Relaxed surfaces of Sc5Se3 (Pnma)

Miller indices refer to the conventional cell with roughly a = 10.6 Å, b = 8.2 Å, c = 7.3 Å. A slab's termination, or an adsorbate's site, needn't be the most stable one. Unless it was free, the lattice is the bulk crystal's, which may come from another functional.

A (011) slab with Sc2Se6 beyond the crystal's formula (Sc42Se30), relaxed in r2SCAN:
72
Lattice="10.9179 0 0 0 10.5861 0 0 0 27.2651" pbc="T T F"
Se 0.234 0.512 7.442
Se 2.402 7.113 8.039
Sc 0.132 8.484 7.958
Se 8.309 8.645 8.138
Se 7.744 2.075 8.67
Se 2.369 3.281 8.698
Sc 10.461 2.944 8.822
Se 9.801 5.472 8.853
Se 4.375 10.353 8.932
Sc 4.991 2.289 8.967
Sc 4.024 5.358 9.239
Sc 1.978 0.655 9.436
Sc 7.322 4.61 9.432
Sc 9.43 0.035 9.457
Sc 1.192 5.916 10.19
Sc 6.655 9.74 10.174
Sc 3.247 8.413 10.354
Sc 8.824 7.387 10.48
Se 5.798 7.004 10.604
Se 0.361 8.847 10.618
Se 10.518 1.846 11.293
Sc 2.276 3.104 11.439
Se 5.078 3.436 11.38
Sc 7.646 2.126 11.452
Sc 9.674 4.547 11.541
Sc 4.214 0.661 11.623
Sc 3.565 5.963 12.261
Sc 9.034 9.86 12.335
Sc 1.425 0.035 12.444
Sc 6.928 5.263 12.421
Se 6.496 0.145 12.815
Se 1.018 4.948 12.858
Sc 0.789 7.565 13.057
Sc 6.206 8.15 13.144
Se 8.807 7.146 13.247
Se 3.318 8.756 13.177
Se 8.202 3.44 14.018
Se 2.773 1.83 14.088
Sc 10.802 2.436 14.121
Sc 5.302 3.021 14.208
Se 5.073 5.638 14.407
Se 10.512 10.441 14.45
Sc 10.081 5.323 14.844
Sc 4.666 10.551 14.821
Sc 7.975 0.726 14.93
Sc 2.526 4.623 15.004
Sc 1.877 9.925 15.642
Sc 7.335 6.039 15.724
Sc 3.815 7.482 15.826
Sc 9.363 8.46 15.813
Se 1.013 7.15 15.885
Se 6.491 8.74 15.972
Se 5.73 1.739 16.647
Se 0.293 3.582 16.661
Sc 8.185 3.199 16.786
Sc 2.844 2.173 16.912
Sc 10.354 0.846 17.091
Sc 4.899 4.67 17.075
Sc 9.687 5.976 17.833
Sc 4.113 9.931 17.829
Sc 7.579 10.551 17.808
Sc 2.067 5.228 18.026
Se 1.716 0.233 18.333
Sc 1.1 8.297 18.298
Se 7.208 5.114 18.412
Sc 6.548 7.642 18.444
Se 3.722 7.305 18.567
Se 9.265 8.511 18.595
Se 8.699 1.941 19.127
Se 3.689 3.473 19.226
Sc 5.959 2.102 19.307
Se 5.857 10.074 19.823

A (011) slab with Sc2Se8 beyond the crystal's formula (Sc42Se32), relaxed in r2SCAN:
74
Lattice="10.9179 0 0 0 10.5861 0 0 0 27.2651" pbc="T T F"
Se 4.995 0.837 7.447
Se 10.521 4.812 7.476
Sc 10.35 7.426 7.961
Se 1.715 8.717 8.061
Se 7.669 7.24 8.165
Se 1.639 1.967 8.775
Se 7.107 3.401 8.798
Sc 9.799 2.38 8.857
Sc 4.294 2.978 8.873
Se 3.74 5.519 8.915
Se 9.204 10.42 8.858
Sc 3.348 10.434 9.153
Sc 6.798 0.742 9.334
Sc 1.356 4.599 9.439
Sc 8.858 5.297 9.529
Sc 6.039 6.078 10.142
Sc 0.537 9.956 10.227
Sc 2.614 7.44 10.37
Sc 8.162 8.51 10.479
Se 5.145 8.841 10.609
Se 10.627 7.085 10.664
Se 4.434 1.867 11.328
Se 9.895 3.441 11.332
Sc 1.633 2.185 11.488
Sc 7.055 3.154 11.509
Sc 9.038 0.744 11.579
Sc 3.568 4.618 11.612
Sc 2.924 9.899 12.263
Sc 6.272 0.038 12.374
Sc 0.781 5.263 12.446
Sc 8.408 6.045 12.37
Se 5.863 5.15 12.78
Se 0.388 0.324 12.875
Sc 5.579 7.723 13.123
Sc 0.165 8.308 13.107
Se 2.682 7.119 13.188
Se 8.163 8.767 13.246
Se 7.582 1.819 14.02
Sc 10.166 2.863 14.142
Se 2.145 3.467 14.077
Sc 4.662 2.278 14.158
Se 4.439 10.262 14.39
Se 9.882 5.436 14.485
Sc 4.046 5.323 14.819
Sc 7.337 4.541 14.895
Sc 9.473 10.548 14.891
Sc 1.903 0.687 15.002
Sc 1.259 5.968 15.653
Sc 6.707 9.842 15.686
Sc 8.689 7.432 15.756
Sc 3.194 8.401 15.777
Se 5.849 7.145 15.933
Se 0.393 8.719 15.937
Se 5.118 3.501 16.601
Se 10.6 1.745 16.656
Sc 7.583 2.076 16.786
Sc 2.213 3.146 16.895
Sc 4.29 0.63 17.038
Sc 9.706 4.508 17.123
Sc 6.887 5.289 17.736
Sc 3.471 5.987 17.826
Sc 8.947 9.844 17.931
Sc 1.479 0.152 18.112
Se 1.087 5.067 18.35
Se 6.541 0.166 18.407
Sc 0.533 7.608 18.392
Sc 5.946 8.206 18.408
Se 8.638 7.185 18.467
Se 3.188 8.62 18.49
Se 8.076 3.346 19.1
Se 3.112 1.869 19.204
Sc 5.395 3.16 19.304
Se 5.224 5.774 19.789
Se 10.75 9.75 19.818

A (011) slab with ScSe11 beyond the crystal's formula (Sc86Se62), relaxed in r2SCAN:
148
Lattice="10.5861 0 0 0 21.8359 0 0 0 27.2651" pbc="T T F"
Se 4.934 0.427 7.449
Se 4.795 11.285 7.432
Se 0.382 5.867 7.467
Sc 7.583 0.531 7.996
Sc 8.335 5.98 8.032
Sc 7.4 11.383 7.988
Se 8.761 20.02 8.033
Se 7.204 3.544 8.061
Se 8.696 8.993 8.065
Se 7.232 14.14 8.137
Se 3.208 14.698 8.632
Se 3.321 3.783 8.698
Se 1.98 9.231 8.72
Se 2.029 20.086 8.653
Sc 2.363 1.104 8.827
Se 10.329 1.653 8.79
Se 5.561 7.133 8.828
Sc 2.332 12.005 8.819
Se 10.381 12.642 8.835
Sc 2.956 6.578 8.867
Sc 3.019 17.449 8.93
Se 5.543 18.071 8.887
Sc 10.54 18.426 9.23
Sc 0.72 4.032 9.341
Sc 5.361 2.134 9.45
Sc 4.599 9.525 9.402
Sc 5.26 13.014 9.447
Sc 0.673 15.125 9.401
Sc 4.639 20.461 9.371
Sc 10.527 7.579 9.469
Sc 9.892 10.388 10.237
Sc 6.135 15.803 10.169
Sc 9.959 21.239 10.208
Sc 6.002 4.914 10.262
Sc 7.473 19.195 10.35
Sc 8.485 2.843 10.437
Sc 7.403 8.322 10.454
Sc 8.487 13.651 10.49
Se 7.135 0.301 10.629
Se 7.042 11.2 10.641
Se 8.882 16.656 10.586
Se 8.744 5.796 10.671
Se 3.495 1.019 11.266
Se 1.816 6.501 11.317
Se 3.443 11.947 11.287
Se 1.859 17.372 11.33
Sc 3.166 14.818 11.412
Sc 2.195 20.192 11.402
Sc 0.734 1.866 11.524
Sc 3.144 3.865 11.451
Sc 2.154 9.318 11.467
Sc 0.74 12.791 11.53
Sc 4.577 7.335 11.565
Sc 4.638 18.245 11.583
Sc 6.028 2.56 12.336
Sc 9.856 8.041 12.349
Sc 6.01 13.448 12.329
Sc 9.927 18.888 12.25
Sc 0.019 4.654 12.369
Sc 5.229 10.111 12.429
Sc 0.037 15.523 12.4
Sc 5.304 21.032 12.377
Se 5.104 15.981 12.828
Se 0.343 21.456 12.849
Se 5.035 5.097 12.874
Se 0.305 10.569 12.888
Sc 8.26 10.801 13.122
Sc 7.702 16.258 13.112
Sc 8.309 21.675 13.092
Sc 7.656 5.346 13.176
Se 7.145 19.133 13.175
Se 8.761 2.767 13.261
Se 7.099 8.26 13.273
Se 8.726 13.684 13.268
Se 1.825 3.324 14.004
Se 1.86 14.243 13.997
Se 3.487 19.667 13.992
Sc 2.93 0.745 14.089
Se 3.441 8.794 14.09
Sc 2.326 17.125 14.143
Sc 2.277 6.252 14.173
Sc 2.884 11.669 14.153
Se 5.551 0.994 14.392
Se 10.243 6.471 14.416
Se 5.482 11.946 14.437
Se 10.282 17.358 14.377
Sc 5.357 17.816 14.836
Sc 10.567 1.437 14.896
Sc 4.558 3.531 14.93
Sc 5.282 6.895 14.888
Sc 10.549 12.404 14.865
Sc 4.576 14.479 14.936
Sc 0.73 19.886 14.916
Sc 0.659 9.038 15.015
Sc 9.852 4.225 15.741
Sc 5.948 9.682 15.682
Sc 9.846 15.136 15.735
Sc 6.009 20.592 15.7
Sc 7.442 2.226 15.814
Sc 8.432 18.609 15.798
Sc 8.391 7.734 15.863
Se 8.727 10.555 15.935
Sc 7.421 13.109 15.853
Se 8.77 21.426 15.948
Se 7.091 5.072 15.999
Se 7.143 15.98 15.978
Se 1.842 0.295 16.594
Se 3.451 5.79 16.636
Se 3.544 16.726 16.624
Se 1.704 11.271 16.679
Sc 2.102 3.248 16.828
Sc 2.099 14.275 16.775
Sc 3.183 19.605 16.811
Sc 3.113 8.732 16.915
Sc 4.584 1.177 17.003
Sc 0.694 17.539 17.028
Sc 0.627 6.688 17.057
Sc 4.451 12.124 17.096
Sc 5.225 3.957 17.815
Sc 5.326 14.912 17.818
Sc 0.059 20.348 17.796
Sc 9.866 2.059 17.924
Sc 5.947 7.465 17.894
Sc 9.913 12.802 17.865
Sc 5.987 18.402 17.863
Sc 0.046 9.501 18.035
Sc 7.567 10.478 18.335
Sc 8.223 4.987 18.438
Se 5.043 9.856 18.378
Se 0.205 15.285 18.43
Sc 8.254 15.922 18.446
Se 5.025 20.793 18.437
Sc 7.63 21.349 18.398
Se 0.257 4.438 18.475
Se 8.606 18.696 18.545
Se 7.265 2.308 18.567
Se 8.557 7.841 18.612
Se 7.378 13.228 18.634
Se 3.354 13.787 19.128
Sc 2.251 0.111 19.233
Se 3.382 2.547 19.204
Se 1.825 7.907 19.232
Se 1.891 18.934 19.2
Sc 3.003 5.56 19.269
Sc 3.186 16.544 19.277
Se 10.204 0.224 19.798
Se 5.652 5.664 19.816
Se 5.791 16.642 19.833

A (011) slab with ScSe13 beyond the crystal's formula (Sc86Se64), relaxed in r2SCAN:
150
Lattice="10.5861 0 0 0 21.8359 0 0 0 27.2651" pbc="T T F"
Se 0.794 16.794 7.406
Se 4.875 0.464 7.459
Se 0.393 5.888 7.471
Se 4.867 11.234 7.467
Sc 7.518 0.667 7.979
Sc 7.477 11.365 8.021
Se 8.649 20.135 8.011
Se 7.166 3.55 8.058
Sc 8.361 5.972 8.052
Se 8.716 8.956 8.117
Se 7.273 14.093 8.161
Se 3.304 3.826 8.724
Se 3.372 14.639 8.726
Se 1.923 20.196 8.671
Sc 2.333 1.159 8.829
Se 10.324 1.737 8.831
Se 2.023 9.212 8.758
Se 10.395 12.52 8.821
Sc 2.946 17.461 8.815
Se 5.499 18.022 8.822
Sc 2.99 6.599 8.897
Se 5.587 7.149 8.854
Sc 2.38 11.968 8.861
Sc 10.391 18.481 9.083
Sc 0.713 14.946 9.261
Sc 4.546 20.401 9.27
Sc 0.704 4.114 9.401
Sc 5.315 2.151 9.482
Sc 10.563 7.575 9.503
Sc 4.631 9.529 9.468
Sc 5.317 12.932 9.503
Sc 6.09 15.759 10.121
Sc 9.904 21.3 10.179
Sc 5.989 4.932 10.29
Sc 9.912 10.349 10.311
Sc 7.401 19.205 10.304
Sc 8.473 2.923 10.438
Sc 7.432 8.286 10.518
Sc 8.512 13.616 10.498
Se 7.136 0.392 10.635
Se 8.82 16.684 10.568
Se 8.787 5.779 10.685
Se 7.094 11.162 10.7
Se 3.437 1.049 11.274
Se 1.843 6.495 11.342
Se 3.476 11.911 11.329
Se 1.84 17.387 11.258
Sc 3.149 14.766 11.436
Sc 2.154 20.214 11.385
Sc 3.144 3.882 11.48
Sc 2.183 9.303 11.517
Sc 4.583 18.244 11.515
Sc 0.713 1.902 11.552
Sc 4.609 7.341 11.607
Sc 0.753 12.759 11.553
Sc 9.867 18.906 12.191
Sc 6.033 2.588 12.336
Sc 0.03 15.528 12.316
Sc 5.261 21.042 12.286
Sc 0.032 4.681 12.421
Sc 9.892 8.025 12.402
Sc 6.031 13.423 12.366
Sc 5.27 10.109 12.494
Se 5.108 15.976 12.76
Se 0.268 21.452 12.789
Se 5.018 5.116 12.923
Se 0.342 10.556 12.957
Sc 7.699 16.258 13.083
Se 7.102 19.144 13.124
Sc 8.245 21.673 13.091
Se 8.767 2.788 13.248
Sc 7.642 5.351 13.174
Sc 8.301 10.785 13.186
Se 7.132 8.247 13.332
Se 8.754 13.684 13.283
Se 3.454 19.68 13.933
Se 1.819 3.303 14.017
Se 1.832 14.243 13.982
Sc 2.944 0.74 14.091
Se 3.484 8.783 14.141
Sc 2.286 17.141 14.08
Sc 2.341 6.253 14.174
Sc 2.887 11.669 14.182
Se 5.568 0.975 14.342
Se 10.244 17.371 14.308
Se 10.319 6.475 14.476
Se 5.478 11.951 14.505
Sc 10.554 1.41 14.844
Sc 5.316 17.817 14.771
Sc 4.553 3.502 14.93
Sc 10.556 12.399 14.949
Sc 4.555 14.504 14.899
Sc 0.694 19.902 14.863
Sc 5.325 6.885 14.979
Sc 0.719 9.021 15.074
Sc 9.873 4.189 15.714
Sc 6.003 9.682 15.75
Sc 9.833 15.168 15.712
Sc 8.403 18.623 15.748
Sc 5.977 20.586 15.658
Sc 7.442 2.209 15.785
Sc 7.437 13.161 15.829
Sc 8.432 7.713 15.88
Se 7.11 16.016 15.936
Se 8.743 21.432 15.923
Se 7.149 5.042 15.992
Se 8.747 10.54 16.007
Se 1.8 0.312 16.58
Se 3.45 5.699 16.63
Se 3.492 16.765 16.565
Se 1.766 11.243 16.697
Sc 3.154 19.641 16.747
Sc 2.113 3.168 16.827
Sc 2.074 14.311 16.767
Sc 4.597 1.159 16.975
Sc 3.185 8.722 16.961
Sc 0.675 17.577 16.954
Sc 0.682 6.626 17.086
Sc 4.496 12.168 17.144
Sc 5.271 3.94 17.784
Sc 5.269 14.995 17.762
Sc 5.955 18.398 17.798
Sc 0.023 20.352 17.762
Sc 9.882 1.976 17.864
Sc 6.04 7.526 17.995
Sc 9.873 12.981 18.004
Sc 0.195 9.446 18.182
Se 0.262 4.354 18.434
Sc 8.253 4.932 18.436
Se 5.087 9.905 18.443
Se 0.191 15.407 18.444
Sc 8.206 15.959 18.404
Se 4.999 20.778 18.411
Sc 7.596 21.327 18.368
Se 7.282 2.265 18.541
Sc 7.64 10.466 18.45
Se 7.214 13.288 18.539
Se 8.563 18.715 18.507
Se 8.663 7.731 18.594
Se 3.314 13.834 19.104
Se 1.87 18.971 19.148
Sc 2.225 0.119 19.213
Se 3.42 2.541 19.207
Sc 3.109 16.562 19.244
Sc 3.068 5.424 19.286
Se 1.937 7.792 19.254
Se 10.193 0.203 19.794
Se 5.711 5.627 19.806
Se 5.719 16.693 19.798
Se 9.792 11.133 19.859

A (011) slab with Sc4Se10 beyond the crystal's formula (Sc84Se58), relaxed in r2SCAN:
142
Lattice="10.5861 0 0 0 21.8359 0 0 0 27.2651" pbc="T T F"
Se 4.816 0.415 7.434
Se 0.359 16.78 7.445
Sc 7.428 0.565 7.977
Se 7.144 14.492 8.037
Sc 8.291 16.842 7.986
Se 8.682 20.008 8.03
Se 7.227 3.301 8.143
Se 3.242 3.836 8.646
Se 1.984 20.139 8.63
Se 2.035 9.207 8.697
Se 3.297 14.611 8.685
Sc 2.346 1.101 8.812
Se 10.388 1.769 8.827
Sc 2.931 17.458 8.808
Se 5.579 17.971 8.751
Se 5.618 7.32 8.883
Se 10.355 12.587 8.902
Sc 3.082 6.584 8.991
Sc 2.305 11.982 8.981
Sc 5.364 12.928 9.255
Sc 4.583 20.35 9.261
Sc 0.7 4.238 9.408
Sc 0.043 7.49 9.371
Sc 0.673 14.987 9.377
Sc 10.491 18.54 9.393
Sc 5.275 2.128 9.463
Sc 4.62 9.713 9.504
Sc 6.096 4.963 10.177
Sc 5.931 15.735 10.197
Sc 9.876 21.346 10.208
Sc 9.866 10.351 10.275
Sc 8.434 13.714 10.371
Sc 7.416 19.202 10.385
Sc 8.499 2.818 10.486
Se 7.094 0.36 10.639
Se 8.883 5.748 10.628
Sc 7.452 8.24 10.568
Se 7.059 11.131 10.595
Se 8.755 16.669 10.615
Se 1.791 17.403 11.25
Se 3.445 1.075 11.278
Sc 3.176 3.937 11.418
Se 1.862 6.496 11.369
Se 3.479 11.906 11.379
Sc 3.101 14.721 11.43
Sc 2.155 20.251 11.378
Sc 0.749 1.901 11.518
Sc 2.172 9.301 11.484
Sc 4.56 18.231 11.489
Sc 4.648 7.358 11.61
Sc 0.674 12.773 11.618
Sc 6.011 2.582 12.325
Sc 9.93 7.981 12.315
Sc 5.974 13.416 12.278
Sc 9.867 18.962 12.29
Sc 5.235 21.022 12.307
Sc 0.057 4.627 12.412
Sc 0.008 15.576 12.365
Sc 5.294 10.096 12.49
Se 4.98 15.972 12.815
Se 0.315 21.5 12.846
Se 5.055 5.106 12.901
Se 0.273 10.523 12.909
Sc 7.674 5.368 13.127
Sc 7.597 16.215 13.073
Sc 8.256 21.709 13.106
Sc 8.249 10.769 13.157
Se 8.772 13.659 13.2
Se 7.118 19.157 13.18
Se 8.733 2.791 13.265
Se 7.134 8.22 13.309
Se 1.853 3.299 14
Se 3.452 19.707 13.956
Sc 2.912 0.723 14.138
Se 3.468 8.77 14.085
Se 1.814 14.268 14.065
Sc 2.337 17.158 14.108
Sc 2.33 6.218 14.159
Sc 2.989 11.712 14.192
Se 5.531 0.985 14.364
Se 10.271 6.426 14.419
Se 10.313 17.404 14.356
Se 5.606 11.954 14.45
Sc 5.292 17.83 14.775
Sc 10.529 1.464 14.853
Sc 4.575 3.509 14.94
Sc 10.578 12.351 14.9
Sc 5.351 6.905 14.958
Sc 0.719 8.965 14.975
Sc 4.613 14.511 14.987
Sc 0.656 19.946 14.95
Sc 9.912 15.154 15.648
Sc 9.837 4.19 15.748
Sc 5.938 20.569 15.655
Sc 7.41 2.154 15.847
Sc 6.026 9.695 15.776
Sc 7.485 13.206 15.835
Sc 8.414 18.626 15.781
Sc 8.431 7.676 15.887
Se 7.107 16.02 15.886
Se 8.724 21.431 15.896
Se 7.141 5.015 15.987
Se 8.795 10.523 16.015
Se 1.703 0.343 16.637
Se 3.492 5.731 16.626
Se 1.831 11.258 16.65
Se 3.527 16.796 16.67
Sc 3.134 19.687 16.697
Sc 2.087 3.273 16.779
Sc 3.171 8.725 16.88
Sc 2.152 14.212 16.894
Sc 0.72 17.575 16.99
Sc 4.49 1.128 17.089
Sc 0.71 6.581 17.057
Sc 4.655 12.191 17.068
Sc 5.311 3.963 17.802
Sc 5.966 18.214 17.761
Sc 9.887 1.853 17.857
Sc 0.095 9.387 17.873
Sc 9.913 12.94 17.888
Sc 10.544 20.437 17.894
Sc 6.003 7.577 18.004
Sc 5.223 14.998 18.01
Sc 8.281 15.945 18.284
Sc 7.504 21.343 18.274
Se 0.198 4.322 18.438
Se 0.231 15.34 18.363
Se 4.968 20.606 18.382
Sc 8.24 4.99 18.453
Se 5.007 9.955 18.514
Sc 7.656 10.469 18.457
Se 7.344 2.255 18.619
Se 8.602 7.788 18.635
Se 7.289 13.316 18.58
Se 8.551 18.72 18.568
Se 3.359 2.79 19.122
Se 1.904 7.919 19.235
Se 3.442 13.434 19.228
Sc 3.158 5.526 19.288
Sc 2.295 11.085 19.279
Se 5.77 5.676 19.831
Se 10.227 11.147 19.82

A (011) slab with Sc2Se6 beyond the crystal's formula (Sc82Se54), relaxed in r2SCAN:
136
Lattice="10.9179 0 0 0 21.1722 0 0 0 27.2651" pbc="T T F"
Se 0.24 11.204 7.466
Sc 0.141 8.575 7.939
Se 2.365 7.113 8.018
Se 8.328 8.708 8.113
Se 7.766 1.932 8.632
Se 2.333 3.143 8.581
Se 7.743 12.703 8.704
Se 9.744 5.461 8.82
Se 2.341 14.029 8.765
Sc 4.958 2.205 8.919
Sc 10.472 2.945 8.914
Se 4.363 10.391 8.907
Sc 10.4 13.604 8.854
Se 9.781 16.163 8.9
Se 4.293 20.812 8.863
Sc 4.992 12.915 9.017
Sc 3.973 5.3 9.179
Sc 9.514 21.139 9.333
Sc 1.857 0.597 9.415
Sc 7.279 4.551 9.38
Sc 4.115 15.917 9.404
Sc 9.441 10.664 9.473
Sc 1.987 11.326 9.454
Sc 7.335 15.231 9.491
Sc 1.13 5.956 10.156
Sc 6.648 9.774 10.156
Sc 1.207 16.562 10.237
Sc 6.627 20.427 10.219
Sc 3.243 8.434 10.318
Sc 8.788 7.388 10.43
Se 5.771 6.992 10.537
Sc 8.804 18.015 10.546
Se 0.34 8.858 10.607
Se 5.913 17.644 10.607
Sc 3.321 19.004 10.55
Se 0.438 19.389 10.557
Se 10.498 1.788 11.324
Se 5.05 3.44 11.294
Se 10.538 12.476 11.314
Sc 7.662 2.13 11.399
Sc 2.225 3.093 11.351
Se 5.085 14.053 11.428
Sc 9.641 4.547 11.519
Sc 7.67 12.735 11.484
Sc 2.291 13.725 11.514
Sc 4.213 0.663 11.572
Sc 4.209 11.254 11.617
Sc 9.691 15.192 11.599
Sc 3.55 5.937 12.201
Sc 9.02 9.852 12.333
Sc 3.567 16.562 12.346
Sc 9.017 20.504 12.285
Sc 1.446 0.015 12.401
Sc 6.898 5.245 12.362
Sc 1.425 10.627 12.442
Sc 6.93 15.865 12.466
Se 0.986 4.932 12.814
Se 6.493 10.748 12.823
Se 6.467 0.278 12.874
Se 1.033 15.594 12.912
Sc 0.798 7.557 13.03
Sc 6.186 8.154 13.083
Se 3.321 8.755 13.145
Sc 0.763 18.217 13.124
Sc 6.232 18.832 13.145
Se 8.776 7.134 13.206
Se 8.815 17.723 13.27
Se 3.33 19.337 13.268
Se 2.761 1.835 13.997
Se 8.194 3.449 13.995
Sc 10.777 2.34 14.12
Sc 5.328 2.955 14.141
Se 2.77 12.417 14.12
Se 8.233 14.038 14.059
Sc 10.823 13.018 14.182
Sc 5.293 13.615 14.236
Se 5.058 5.578 14.353
Se 10.516 10.424 14.442
Se 10.542 20.894 14.391
Se 5.104 16.24 14.451
Sc 10.079 5.307 14.799
Sc 4.666 10.545 14.823
Sc 2.524 4.61 14.919
Sc 7.989 11.32 14.932
Sc 10.111 15.927 14.903
Sc 4.645 21.158 14.864
Sc 7.992 0.668 14.98
Sc 2.541 15.235 15.064
Sc 1.882 9.918 15.649
Sc 7.318 5.98 15.666
Sc 7.368 16.626 15.746
Sc 1.878 20.509 15.693
Se 1.006 7.119 15.837
Sc 3.8 7.447 15.751
Sc 9.339 8.437 15.781
Sc 3.866 18.079 15.914
Sc 9.347 19.042 15.866
Se 6.511 19.384 15.941
Se 6.47 8.696 15.951
Se 1.041 17.732 15.971
Se 5.653 1.783 16.708
Sc 2.77 2.168 16.715
Sc 8.205 3.157 16.719
Se 0.178 3.528 16.658
Se 5.751 12.315 16.658
Se 0.32 14.18 16.728
Sc 8.221 13.784 16.836
Sc 2.848 12.738 16.947
Sc 10.381 0.746 17.046
Sc 4.884 4.61 17.028
Sc 10.36 11.398 17.109
Sc 4.961 15.216 17.109
Sc 9.674 5.941 17.774
Sc 4.104 9.846 17.811
Sc 7.568 10.508 17.792
Sc 4.234 20.576 17.85
Sc 7.495 0.034 17.932
Sc 1.976 5.255 17.861
Sc 9.729 16.621 17.885
Sc 2.118 15.873 18.086
Sc 1.099 8.257 18.249
Sc 1.133 18.967 18.346
Se 1.798 0.36 18.403
Se 7.228 5.009 18.365
Sc 6.609 7.568 18.411
Se 1.728 10.782 18.358
Se 7.265 15.711 18.445
Sc 6.537 18.228 18.351
Se 3.75 7.143 18.5
Se 9.266 8.47 18.561
Se 9.243 19.24 18.634
Se 3.758 18.03 18.684
Se 8.68 12.464 19.152
Se 3.726 14.059 19.247
Sc 5.95 12.597 19.326
Se 5.851 9.968 19.799

A (011) slab with Sc4Se8 beyond the crystal's formula (Sc44Se32), relaxed in r2SCAN:
76
Lattice="10.9179 0 0 0 10.5861 0 0 0 27.2651" pbc="T T F"
Se 5.073 0.359 7.436
Se 10.532 4.934 7.436
Sc 10.439 7.562 8.02
Sc 4.98 8.317 8.02
Se 7.406 7.187 8.061
Se 1.947 8.692 8.061
Se 1.721 2.006 8.656
Se 7.18 3.287 8.656
Sc 9.84 2.327 8.833
Sc 4.381 2.966 8.833
Se 3.834 5.587 8.771
Se 9.293 10.292 8.771
Sc 6.905 0.691 9.318
Sc 1.446 4.603 9.318
Sc 8.812 5.344 9.44
Sc 3.353 10.536 9.44
Sc 6.023 5.999 10.261
Sc 0.564 9.88 10.261
Sc 2.621 7.409 10.446
Sc 8.08 8.471 10.446
Se 10.602 7.128 10.653
Se 5.143 8.751 10.653
Se 4.439 1.813 11.267
Se 9.898 3.48 11.267
Sc 1.592 2.157 11.411
Sc 7.051 3.136 11.411
Sc 9.059 0.722 11.517
Sc 3.6 4.571 11.517
Sc 8.348 6.013 12.329
Sc 2.889 9.866 12.329
Sc 6.284 0.025 12.356
Sc 0.825 5.268 12.356
Se 0.352 0.301 12.883
Se 5.811 4.992 12.883
Sc 5.573 7.626 13.145
Sc 0.114 8.253 13.145
Se 2.669 7.129 13.281
Se 8.128 8.75 13.281
Se 7.617 1.836 13.984
Se 2.158 3.457 13.984
Sc 4.713 2.333 14.12
Sc 10.172 2.96 14.12
Se 9.934 5.594 14.382
Se 4.475 10.285 14.382
Sc 1.938 0.72 14.936
Sc 7.397 4.573 14.936
Sc 4.002 5.318 14.909
Sc 9.461 10.562 14.909
Sc 1.227 6.015 15.748
Sc 6.686 9.864 15.748
Sc 8.694 7.45 15.854
Sc 3.235 8.429 15.854
Se 5.847 7.106 15.998
Se 0.388 8.773 15.998
Se 10.601 1.835 16.613
Se 5.143 3.458 16.613
Sc 7.665 2.116 16.819
Sc 2.206 3.178 16.819
Sc 4.263 0.706 17.004
Sc 9.722 4.587 17.004
Sc 1.474 0.051 17.826
Sc 6.933 5.242 17.826
Sc 3.381 5.984 17.947
Sc 8.84 9.896 17.947
Sc 0.446 7.62 18.432
Sc 5.905 8.259 18.432
Se 6.452 0.294 18.495
Se 0.993 4.999 18.495
Se 8.565 7.299 18.609
Se 3.106 8.58 18.609
Se 2.88 1.894 19.204
Sc 10.765 2.269 19.245
Sc 5.306 3.024 19.245
Se 8.339 3.399 19.204
Se 5.213 5.652 19.829
Se 10.672 10.227 19.829
